Relaxed crystal structures

Tl2O (P-3m1), relaxed in r2SCAN+rVV10:
{"group": "P-3m1", "cell": {"a": 3.507, "c": 6.415}, "sites": [["O", "1a", 0, 0, 0], ["Tl", "2d", "1/3", "2/3", 0.2351]]}

Tl2C6S (P-3m1), relaxed in r2SCAN+rVV10:
{"group": "P-3m1", "cell": {"a": 4.243, "c": 10.196}, "sites": [["S", "1b", 0, 0, 0.5], ["Tl", "2d", "1/3", "2/3", 0.3397], ["C", "6g", 0.3333, 0, 0]]}

TlC3F (P-3m1), relaxed in r2SCAN+rVV10:
{"group": "P-3m1", "cell": {"a": 4.249, "c": 10.155}, "sites": [["Tl", "2d", "1/3", "2/3", 0.3419], ["F", "2d", "1/3", "2/3", 0.5807], ["C", "6g", 0.3334, 0, 0]]}

Tl2Ca4O5 (P-3m1), relaxed in r2SCAN+rVV10:
{"group": "P-3m1", "cell": {"a": 3.406, "c": 17.478}, "sites": [["O", "1a", 0, 0, 0], ["Ca", "2d", "1/3", "2/3", 0.0786], ["O", "2d", "1/3", "2/3", 0.8429], ["Ca", "2c", 0, 0, 0.2358], ["O", "2d", "1/3", "2/3", 0.3103], ["Tl", "2d", "1/3", "2/3", 0.5983]]}

TlY2O3Cl3 (P-3m1), relaxed in r2SCAN+rVV10:
{"group": "P-3m1", "cell": {"a": 3.761, "c": 28.005}, "sites": [["Tl", "2d", "1/3", "2/3", 0.0532], ["O", "2d", "1/3", "2/3", 0.9679], ["Cl", "2c", 0, 0, 0.1152], ["Y", "2d", "1/3", "2/3", 0.2823], ["O", "2d", "1/3", "2/3", 0.3638], ["Y", "2c", 0, 0, 0.3847], ["O", "2c", 0, 0, 0.3033], ["Cl", "2d", "1/3", "2/3", 0.7797], ["Cl", "2d", "1/3", "2/3", 0.5532]]}

TlSc2O3Cl3 (P-3m1), relaxed in r2SCAN+rVV10:
{"group": "P-3m1", "cell": {"a": 3.573, "c": 27.826}, "sites": [["Tl", "2d", "1/3", "2/3", 0.059], ["O", "2d", "1/3", "2/3", 0.9664], ["Cl", "2c", 0, 0, 0.1241], ["Sc", "2d", "1/3", "2/3", 0.2917], ["O", "2d", "1/3", "2/3", 0.3672], ["Sc", "2c", 0, 0, 0.3858], ["O", "2c", 0, 0, 0.3102], ["Cl", "2d", "1/3", "2/3", 0.768], ["Cl", "2d", "1/3", "2/3", 0.5545]]}

Ne2Tl2Ca7O8 (P-3m1), relaxed in r2SCAN+rVV10:
{"group": "P-3m1", "cell": {"a": 3.394, "c": 30.575}, "sites": [["Ca", "1a", 0, 0, 0], ["O", "2d", "1/3", "2/3", 0.045], ["Ca", "2d", "1/3", "2/3", 0.91], ["O", "2c", 0, 0, 0.1351], ["Ca", "2d", "1/3", "2/3", 0.1801], ["O", "2d", "1/3", "2/3", 0.7749], ["Ca", "2c", 0, 0, 0.2702], ["O", "2d", "1/3", "2/3", 0.3129], ["Tl", "2d", "1/3", "2/3", 0.6347], ["Ne", "2d", "1/3", "2/3", 0.4671]]}

NeTl2Ca3O4 (P-3m1), relaxed in r2SCAN+rVV10:
{"group": "P-3m1", "cell": {"a": 3.409, "c": 17.441}, "sites": [["Ca", "1a", 0, 0, 0], ["O", "2d", "1/3", "2/3", 0.0787], ["Ca", "2d", "1/3", "2/3", 0.8425], ["O", "2c", 0, 0, 0.2322], ["Tl", "2d", "1/3", "2/3", 0.3237], ["Ne", "1b", 0, 0, 0.5]]}

NeTl2Ca3O4 (P-3m1), relaxed in r2SCAN:
{"group": "P-3m1", "cell": {"a": 3.426, "c": 18.026}, "sites": [["Ca", "1a", 0, 0, 0], ["O", "2d", "1/3", "2/3", 0.0763], ["Ca", "2d", "1/3", "2/3", 0.8472], ["O", "2c", 0, 0, 0.2252], ["Tl", "2d", "1/3", "2/3", 0.3139], ["Ne", "1b", 0, 0, 0.5]]}

NeTl2Ca3O4 (P-3m1), relaxed in r2SCAN+rVV10:
{"group": "P-3m1", "cell": {"a": 3.411, "c": 34.258}, "sites": [["Tl", "2d", "1/3", "2/3", 0.0501], ["O", "2d", "1/3", "2/3", 0.9033], ["Ca", "2c", 0, 0, 0.1347], ["O", "2d", "1/3", "2/3", 0.1748], ["Ca", "2d", "1/3", "2/3", 0.7851], ["O", "2c", 0, 0, 0.2549], ["Ca", "2d", "1/3", "2/3", 0.295], ["O", "2d", "1/3", "2/3", 0.6669], ["Tl", "2c", 0, 0, 0.3796], ["Ne", "2d", "1/3", "2/3", 0.4708]]}

NeTl2Ca3O4 (R-3m), relaxed in r2SCAN+rVV10:
{"group": "R-3m", "cell": {"a": 3.409, "c": 52.409}, "sites": [["Ca", "3a", 0, 0, 0], ["O", "6c", 0, 0, 0.3072], ["Ca", "6c", 0, 0, 0.3858], ["O", "6c", 0, 0, 0.0773], ["Tl", "6c", 0, 0, 0.2256], ["Ne", "3b", 0, 0, 0.5]]}
